Relaxed structures from a DFT study of B on Ge's site at the 30° Shockley partial in Ge (Fd-3m)

They can include metastable forms and reference structures, such as a clean host or a free molecule. Learned potentials proposed many of the starting structures, and made any amorphous part.

The defect in the dipole's cell (BGe575), relaxed in r2SCAN:
576
Lattice="21.4749 -19.7064 0.976 20.3655 19.7064 -0.8394 0 0 16.0607" pbc="T T T"
Ge 12.512 9.424 -0.338
Ge 28.787 10.217 -0.263
Ge 17.225 6.145 -0.164
Ge 26.501 6.958 -0.19
Ge 19.525 9.417 -0.152
Ge 26.476 9.406 -0.201
Ge 14.851 10.239 -0.217
Ge 14.876 12.711 -0.19
Ge 17.282 3.685 -0.095
Ge 24.278 3.684 -0.066
Ge 24.196 6.138 -0.137
Ge 19.548 6.957 -0.136
Ge 21.846 10.231 -0.149
Ge 21.852 12.691 -0.119
Ge 17.216 13.519 -0.128
Ge 24.169 13.509 -0.147
Ge 24.204 15.968 -0.078
Ge 21.966 2.864 -0.047
Ge 17.275 15.982 -0.045
Ge 19.616 16.809 -0.025
Ge 19.753 -0.414 0.088
Ge 15.2 0.402 0.073
Ge 22.054 0.406 0.066
Ge 12.934 -0.434 0.153
Ge 12.97 -2.907 0.287
Ge 26.894 -2.856 0.268
Ge 29.329 -6.943 0.427
Ge 10.748 -6.312 0.461
Ge 31.663 -6.083 0.527
Ge 10.74 -3.904 0.458
Ge 31.664 -3.586 0.467
Ge 8.416 -7.05 0.589
Ge 6.142 -2.901 0.698
Ge 34.027 -2.806 0.884
Ge 6.203 -0.414 0.874
Ge 3.946 0.427 0.974
Ge 41.288 -0.425 1.111
Ge 39.003 0.42 1.177
Ge 4.229 2.886 1.204
Ge 6.599 3.687 1.28
Ge 34.237 -0.349 1.353
Ge 6.647 6.156 1.369
Ge 34.467 3.765 1.54
Ge 34.578 6.199 1.56
Ge 8.996 6.942 1.579
Ge 11.346 10.274 1.64
Ge 13.711 6.136 1.745
Ge 29.995 6.944 1.731
Ge 29.959 9.393 1.718
Ge 9.599 -0.658 1.791
Ge 11.433 2.808 1.752
Ge 13.755 3.669 1.831
Ge 27.681 6.15 1.798
Ge 16.04 6.959 1.826
Ge 16.027 9.425 1.805
Ge 25.318 10.221 1.817
Ge 25.315 12.672 1.841
Ge 18.464 2.862 1.937
Ge 25.471 2.874 1.945
Ge 20.779 3.679 1.942
Ge 27.777 3.702 1.899
Ge 20.717 6.137 1.881
Ge 23.031 6.952 1.871
Ge 23.004 9.407 1.855
Ge 18.357 10.237 1.851
Ge 18.372 12.701 1.884
Ge 20.699 13.517 1.898
Ge 30.099 -0.375 2.028
Ge 25.57 0.419 2.023
Ge 32.114 3.117 1.963
Ge 20.75 15.977 1.976
Ge 23.073 16.805 1.953
Ge 16.288 -0.422 2.134
Ge 23.268 -0.41 2.063
Ge 11.747 0.381 2.133
Ge 18.589 0.406 2.092
Ge 18.755 -16.813 2.198
Ge 21.079 -15.986 2.172
Ge 21.076 -3.686 2.211
Ge 16.422 -2.88 2.227
Ge 23.39 -2.865 2.216
Ge 21.137 -13.526 2.252
Ge 16.517 -12.692 2.311
Ge 23.463 -12.707 2.266
Ge 16.522 -10.243 2.338
Ge 23.483 -10.244 2.299
Ge 18.834 -9.421 2.297
Ge 25.811 -9.428 2.346
Ge 18.815 -6.965 2.283
Ge 25.803 -6.962 2.325
Ge 14.172 -6.174 2.349
Ge 21.129 -6.144 2.271
Ge 14.129 -3.718 2.293
Ge 28.091 -3.67 2.32
Ge 28.13 -6.137 2.406
Ge 9.582 -3.015 2.431
Ge 30.406 -2.803 2.398
Ge 32.225 0.698 2.37
Ge 30.492 -10.276 2.51
Ge 11.895 -9.475 2.462
Ge 11.882 -7.035 2.481
Ge 32.84 -6.945 2.571
Ge 7.258 -6.228 2.609
Ge 7.277 -3.787 2.651
Ge 35.186 -6.152 2.781
Ge 7.577 0.373 2.799
Ge 35.227 -3.68 2.871
Ge 37.599 -2.89 2.946
Ge 2.828 -0.427 2.975
Ge 0.543 0.416 3.039
Ge 37.879 -0.432 3.175
Ge 35.626 0.419 3.275
Ge 7.798 2.822 3.27
Ge 35.683 2.904 3.455
Ge 10.174 6.081 3.623
Ge 33.364 6.945 3.572
Ge 10.171 3.584 3.684
B 31.102 3.87 3.703
Ge 31.094 5.963 3.691
Ge 12.509 6.939 3.724
Ge 12.513 9.425 3.678
Ge 28.796 10.221 3.732
Ge 29.146 3.021 3.844
Ge 26.521 6.956 3.82
Ge 26.483 9.407 3.812
Ge 14.849 10.245 3.799
Ge 14.868 12.719 3.827
Ge 14.951 2.853 3.883
Ge 17.275 3.678 3.922
Ge 24.27 3.682 3.931
Ge 17.218 6.14 3.852
Ge 24.21 6.139 3.874
Ge 19.542 6.955 3.879
Ge 19.524 9.416 3.861
Ge 21.846 10.232 3.864
Ge 21.859 12.693 3.894
Ge 17.209 13.521 3.894
Ge 24.178 13.51 3.864
Ge 24.225 15.971 3.931
Ge 28.953 0.521 3.998
Ge 21.963 2.863 3.959
Ge 17.261 15.984 3.98
Ge 19.6 16.809 3.998
Ge 19.799 -0.415 4.088
Ge 26.692 -0.365 4.079
Ge 15.075 0.399 4.121
Ge 22.099 0.407 4.065
Ge 22.212 -16.816 4.175
Ge 17.623 -15.977 4.226
Ge 24.553 -15.988 4.195
Ge 17.593 -3.704 4.234
Ge 24.582 -3.672 4.247
Ge 19.897 -2.873 4.206
Ge 12.766 -0.459 4.231
Ge 17.67 -13.52 4.298
Ge 24.618 -13.525 4.277
Ge 19.985 -12.7 4.268
Ge 26.958 -12.713 4.342
Ge 19.997 -10.239 4.3
Ge 22.317 -9.419 4.303
Ge 15.337 -6.997 4.343
Ge 22.303 -6.957 4.288
Ge 17.644 -6.162 4.29
Ge 24.626 -6.137 4.316
Ge 12.971 -2.908 4.308
Ge 26.9 -2.825 4.285
Ge 13.041 -10.319 4.435
Ge 26.986 -10.242 4.367
Ge 15.344 -9.454 4.354
Ge 29.335 -6.943 4.44
Ge 29.325 -9.427 4.489
Ge 10.701 -6.181 4.483
Ge 31.672 -6.085 4.538
Ge 10.683 -3.718 4.489
Ge 31.682 -3.59 4.473
Ge 8.409 -7.036 4.598
Ge 6.185 -2.931 4.704
Ge 6.399 -0.463 4.82
Ge 34.064 -2.829 4.877
Ge 4.097 0.406 4.939
Ge 32.299 0.693 4.919
Ge 41.22 -0.425 5.171
Ge 38.932 0.418 5.246
Ge 4.251 2.876 5.207
Ge 34.425 -0.39 5.256
Ge 6.613 3.679 5.275
Ge 32.151 3.109 5.367
Ge 6.656 6.15 5.373
Ge 34.509 3.773 5.455
Ge 34.589 6.206 5.54
Ge 9.001 6.94 5.589
Ge 29.988 6.946 5.68
Ge 29.957 9.394 5.713
Ge 11.344 10.275 5.655
Ge 11.402 2.791 5.782
Ge 27.779 3.699 5.812
Ge 13.7 6.124 5.765
Ge 27.678 6.149 5.829
Ge 16.032 6.951 5.842
Ge 16.024 9.418 5.817
Ge 25.316 10.217 5.828
Ge 30.278 -0.344 5.921
Ge 18.469 2.864 5.949
Ge 25.469 2.876 5.928
Ge 13.737 3.651 5.851
Ge 20.719 6.138 5.892
Ge 23.033 6.951 5.878
Ge 23.003 9.406 5.868
Ge 18.356 10.231 5.865
Ge 18.376 12.695 5.895
Ge 25.309 12.668 5.861
Ge 20.704 13.515 5.909
Ge 20.782 3.68 5.952
Ge 20.758 15.976 5.983
Ge 23.084 16.806 5.958
Ge 16.326 -0.423 6.099
Ge 23.239 -0.41 6.106
Ge 18.617 0.408 6.073
Ge 25.531 0.421 6.077
Ge 18.74 -16.814 6.221
Ge 21.068 -15.984 6.197
Ge 21.073 -3.687 6.227
Ge 16.427 -2.881 6.232
Ge 23.385 -2.866 6.231
Ge 21.131 -13.524 6.271
Ge 16.525 -12.686 6.318
Ge 23.458 -12.701 6.284
Ge 16.525 -10.238 6.349
Ge 23.483 -10.237 6.315
Ge 18.836 -9.419 6.312
Ge 18.814 -6.964 6.301
Ge 25.811 -6.953 6.338
Ge 21.127 -6.144 6.288
Ge 14.135 -3.721 6.311
Ge 28.112 -3.649 6.329
Ge 11.574 0.355 6.255
Ge 11.894 -9.48 6.44
Ge 25.814 -9.421 6.362
Ge 11.886 -7.041 6.44
Ge 14.177 -6.178 6.354
Ge 28.142 -6.123 6.415
Ge 30.441 -2.782 6.399
Ge 30.493 -10.278 6.524
Ge 32.835 -6.944 6.59
Ge 7.25 -6.233 6.628
Ge 9.549 -3.004 6.579
Ge 7.255 -3.795 6.701
Ge 35.178 -6.15 6.804
Ge 35.216 -3.677 6.9
Ge 2.896 -0.425 6.932
Ge 7.391 0.411 6.923
Ge 37.578 -2.882 6.972
Ge 0.608 0.417 7.008
Ge 37.732 -0.412 7.24
Ge 9.528 -0.651 7.253
Ge 7.761 2.845 7.304
Ge 35.429 0.452 7.36
Ge 35.6 2.92 7.455
Ge 31.174 3.694 7.614
Ge 10.165 6.085 7.643
Ge 33.426 7 7.574
Ge 10.152 3.59 7.707
Ge 31.13 6.152 7.689
Ge 12.504 6.939 7.741
Ge 12.512 9.424 7.691
Ge 28.786 10.218 7.729
Ge 26.502 6.956 7.832
Ge 26.477 9.404 7.826
Ge 14.851 10.238 7.812
Ge 14.876 12.71 7.836
Ge 29.084 0.461 7.946
Ge 14.965 2.852 7.894
Ge 28.882 2.91 7.86
Ge 17.282 3.685 7.934
Ge 24.278 3.684 7.93
Ge 17.224 6.145 7.865
Ge 24.196 6.139 7.889
Ge 19.547 6.957 7.892
Ge 19.525 9.417 7.877
Ge 21.846 10.231 7.88
Ge 21.852 12.691 7.911
Ge 17.217 13.518 7.902
Ge 24.168 13.509 7.881
Ge 21.966 2.864 7.968
Ge 17.275 15.98 7.984
Ge 24.204 15.968 7.951
Ge 19.616 16.809 8.005
Ge 19.753 -0.414 8.116
Ge 26.778 -0.401 8.058
Ge 15.199 0.402 8.102
Ge 22.054 0.407 8.091
Ge 22.227 -16.816 8.182
Ge 17.573 -15.986 8.236
Ge 24.567 -15.99 8.199
Ge 17.589 -3.693 8.25
Ge 19.893 -2.87 8.222
Ge 12.934 -0.434 8.182
Ge 17.653 -13.526 8.314
Ge 24.625 -13.527 8.285
Ge 19.974 -12.707 8.286
Ge 19.992 -10.245 8.315
Ge 22.313 -9.425 8.319
Ge 22.301 -6.963 8.302
Ge 17.641 -6.151 8.307
Ge 24.624 -6.145 8.329
Ge 24.574 -3.683 8.258
Ge 12.97 -2.907 8.315
Ge 26.896 -2.855 8.296
Ge 26.965 -12.721 8.351
Ge 13.05 -10.259 8.447
Ge 26.988 -10.248 8.38
Ge 15.359 -9.434 8.368
Ge 15.335 -6.982 8.361
Ge 29.324 -9.429 8.502
Ge 29.329 -6.943 8.455
Ge 10.749 -6.312 8.486
Ge 10.74 -3.904 8.486
Ge 31.666 -3.588 8.493
Ge 8.416 -7.05 8.602
Ge 31.663 -6.085 8.557
Ge 6.141 -2.901 8.728
Ge 34.037 -2.83 8.912
Ge 6.202 -0.414 8.904
Ge 3.945 0.427 9.005
Ge 41.287 -0.424 9.141
Ge 39.001 0.417 9.204
Ge 4.226 2.886 9.235
Ge 6.597 3.687 9.312
Ge 34.256 -0.383 9.382
Ge 6.646 6.155 9.399
Ge 34.551 3.766 9.529
Ge 34.577 6.205 9.57
Ge 8.995 6.941 9.61
Ge 32.245 3.002 9.715
Ge 29.965 7.001 9.699
Ge 29.945 9.439 9.723
Ge 11.345 10.271 9.67
Ge 9.598 -0.658 9.821
Ge 11.434 2.808 9.782
Ge 13.711 6.136 9.775
Ge 27.67 6.154 9.833
Ge 16.027 9.425 9.835
Ge 25.318 10.222 9.843
Ge 13.756 3.669 9.862
Ge 27.722 3.7 9.881
Ge 20.716 6.137 9.91
Ge 16.04 6.959 9.856
Ge 23.03 6.951 9.897
Ge 23.005 9.407 9.883
Ge 18.357 10.236 9.882
Ge 18.372 12.7 9.914
Ge 25.315 12.672 9.869
Ge 20.699 13.516 9.929
Ge 30.092 -0.388 10.046
Ge 25.56 0.413 10.046
Ge 18.468 2.864 9.964
Ge 25.428 2.87 9.953
Ge 20.785 3.679 9.965
Ge 20.75 15.977 10.007
Ge 23.073 16.805 9.983
Ge 23.26 -0.413 10.09
Ge 18.59 0.408 10.121
Ge 18.738 -16.814 10.217
Ge 21.067 -15.987 10.199
Ge 21.072 -3.688 10.24
Ge 23.385 -2.869 10.244
Ge 16.289 -0.42 10.163
Ge 11.748 0.38 10.163
Ge 21.134 -13.527 10.282
Ge 16.52 -12.691 10.339
Ge 23.461 -12.71 10.296
Ge 23.48 -10.246 10.329
Ge 18.836 -9.421 10.326
Ge 18.815 -6.965 10.312
Ge 21.128 -6.146 10.3
Ge 14.13 -3.714 10.322
Ge 28.087 -3.676 10.349
Ge 16.424 -2.878 10.256
Ge 16.524 -10.24 10.366
Ge 25.809 -9.431 10.375
Ge 25.8 -6.966 10.354
Ge 14.174 -6.169 10.377
Ge 28.128 -6.143 10.435
Ge 30.407 -2.815 10.428
Ge 32.239 0.653 10.391
Ge 30.491 -10.278 10.54
Ge 11.898 -9.468 10.485
Ge 11.883 -7.029 10.508
Ge 9.582 -3.016 10.46
Ge 32.84 -6.948 10.601
Ge 7.261 -6.234 10.631
Ge 7.279 -3.792 10.678
Ge 35.189 -6.163 10.812
Ge 7.577 0.371 10.829
Ge 35.234 -3.695 10.901
Ge 37.603 -2.895 10.977
Ge 2.827 -0.427 11.005
Ge 0.541 0.416 11.069
Ge 37.887 -0.437 11.206
Ge 35.629 0.399 11.308
Ge 7.798 2.821 11.3
Ge 35.685 2.884 11.487
Ge 33.429 7.005 11.602
Ge 10.171 3.583 11.715
Ge 31.105 3.874 11.727
Ge 10.174 6.081 11.653
Ge 31.092 6.281 11.723
Ge 12.513 9.424 11.709
Ge 12.51 6.938 11.755
Ge 26.51 6.964 11.85
Ge 26.48 9.415 11.842
Ge 14.849 10.243 11.831
Ge 28.793 10.229 11.763
Ge 14.955 2.853 11.914
Ge 28.872 2.892 11.893
Ge 17.218 6.14 11.882
Ge 24.203 6.139 11.904
Ge 19.542 6.954 11.909
Ge 19.525 9.415 11.892
Ge 21.848 10.231 11.895
Ge 14.869 12.717 11.862
Ge 21.86 12.692 11.924
Ge 17.21 13.519 11.926
Ge 24.18 13.51 11.894
Ge 28.909 0.421 12.029
Ge 21.958 2.864 11.989
Ge 17.281 3.678 11.953
Ge 24.262 3.682 11.961
Ge 17.262 15.982 12.014
Ge 24.225 15.97 11.961
Ge 19.6 16.808 12.029
Ge 19.799 -0.412 12.118
Ge 26.644 -0.411 12.109
Ge 22.098 0.408 12.095
Ge 22.2 -16.817 12.205
Ge 24.546 -15.989 12.225
Ge 19.9 -2.869 12.236
Ge 15.076 0.4 12.152
Ge 17.621 -15.983 12.259
Ge 17.665 -13.524 12.329
Ge 24.616 -13.526 12.308
Ge 19.981 -12.704 12.299
Ge 19.993 -10.244 12.331
Ge 22.313 -9.427 12.333
Ge 22.295 -6.967 12.318
Ge 17.652 -6.152 12.321
Ge 24.616 -6.152 12.346
Ge 17.597 -3.696 12.264
Ge 24.563 -3.693 12.277
Ge 12.972 -2.906 12.338
Ge 26.878 -2.86 12.316
Ge 12.768 -0.458 12.261
Ge 26.957 -12.715 12.372
Ge 26.984 -10.244 12.398
Ge 15.366 -9.427 12.384
Ge 15.346 -6.976 12.374
Ge 13.067 -10.27 12.464
Ge 29.324 -9.43 12.519
Ge 29.333 -6.946 12.47
Ge 10.702 -6.18 12.513
Ge 10.683 -3.716 12.519
Ge 31.683 -3.597 12.504
Ge 8.408 -7.03 12.628
Ge 31.672 -6.091 12.568
Ge 6.188 -2.938 12.734
Ge 34.071 -2.853 12.908
Ge 6.401 -0.467 12.851
Ge 4.098 0.404 12.969
Ge 32.309 0.648 12.962
Ge 41.221 -0.425 13.202
Ge 4.25 2.875 13.235
Ge 34.442 -0.421 13.291
Ge 38.933 0.416 13.28
Ge 6.612 3.678 13.304
Ge 6.655 6.15 13.403
Ge 34.575 3.774 13.519
Ge 34.585 6.211 13.59
Ge 9.001 6.94 13.62
Ge 32.28 2.993 13.672
Ge 11.344 10.274 13.686
Ge 11.403 2.791 13.812
Ge 13.7 6.124 13.796
Ge 29.96 7.006 13.773
Ge 16.025 9.418 13.849
Ge 29.945 9.441 13.768
Ge 13.739 3.651 13.881
Ge 27.716 3.703 13.901
Ge 20.719 6.138 13.924
Ge 27.664 6.156 13.856
Ge 16.033 6.95 13.873
Ge 23.032 6.95 13.912
Ge 23.004 9.406 13.9
Ge 18.357 10.23 13.896
Ge 25.317 10.22 13.862
Ge 18.377 12.694 13.926
Ge 25.309 12.669 13.892
Ge 20.705 13.514 13.94
Ge 30.265 -0.36 13.962
Ge 18.473 2.865 13.982
Ge 25.423 2.87 13.981
Ge 20.788 3.681 13.99
Ge 20.759 15.975 14.014
Ge 23.085 16.805 13.989
Ge 16.328 -0.422 14.13
Ge 23.23 -0.415 14.139
Ge 18.619 0.409 14.105
Ge 25.521 0.414 14.114
Ge 21.059 -15.986 14.232
Ge 18.728 -16.815 14.263
Ge 21.129 -13.525 14.302
Ge 23.456 -12.703 14.315
Ge 23.48 -10.24 14.346
Ge 18.837 -9.42 14.344
Ge 18.813 -6.965 14.333
Ge 21.126 -6.147 14.32
Ge 14.136 -3.717 14.343
Ge 21.069 -3.689 14.259
Ge 16.428 -2.879 14.263
Ge 23.38 -2.87 14.263
Ge 11.574 0.354 14.286
Ge 16.526 -12.687 14.352
Ge 16.526 -10.237 14.382
Ge 25.812 -9.424 14.393
Ge 25.807 -6.957 14.369
Ge 14.18 -6.172 14.386
Ge 28.139 -6.13 14.446
Ge 28.104 -3.658 14.361
Ge 30.436 -2.796 14.43
Ge 11.898 -9.472 14.478
Ge 11.887 -7.034 14.473
Ge 30.492 -10.279 14.555
Ge 32.835 -6.945 14.622
Ge 9.55 -3.005 14.611
Ge 7.254 -6.24 14.666
Ge 7.257 -3.8 14.735
Ge 35.178 -6.151 14.84
Ge 35.214 -3.678 14.942
Ge 37.577 -2.882 15.004
Ge 2.897 -0.426 14.962
Ge 0.61 0.417 15.039
Ge 7.391 0.41 14.953
Ge 9.529 -0.652 15.284
Ge 37.732 -0.412 15.274
Ge 7.761 2.844 15.333
Ge 35.429 0.456 15.394
Ge 35.601 2.923 15.544
Ge 33.427 7.001 15.626
Ge 10.152 3.59 15.736
Ge 10.165 6.085 15.673
Ge 31.13 6.154 15.74
Ge 31.177 3.696 15.809
Ge 12.504 6.939 15.771
Ge 14.966 2.852 15.926
Ge 28.879 2.908 15.91
Ge 29.081 0.458 15.989
Ge 26.775 -0.402 16.091
Ge 22.229 -16.816 16.212
Ge 24.568 -15.99 16.228
Ge 17.575 -15.986 16.295
Ge 24.625 -13.527 16.315
Ge 19.974 -12.707 16.318
Ge 19.992 -10.245 16.348
Ge 22.301 -6.963 16.333
Ge 17.641 -6.151 16.339
Ge 17.589 -3.693 16.282
Ge 24.573 -3.683 16.29
Ge 19.894 -2.87 16.255
Ge 17.654 -13.526 16.35
Ge 26.965 -12.721 16.381
Ge 26.988 -10.247 16.411
Ge 15.359 -9.434 16.401
Ge 22.313 -9.425 16.35
Ge 15.335 -6.982 16.393
Ge 24.624 -6.145 16.36
Ge 13.05 -10.258 16.483
Ge 29.324 -9.429 16.533
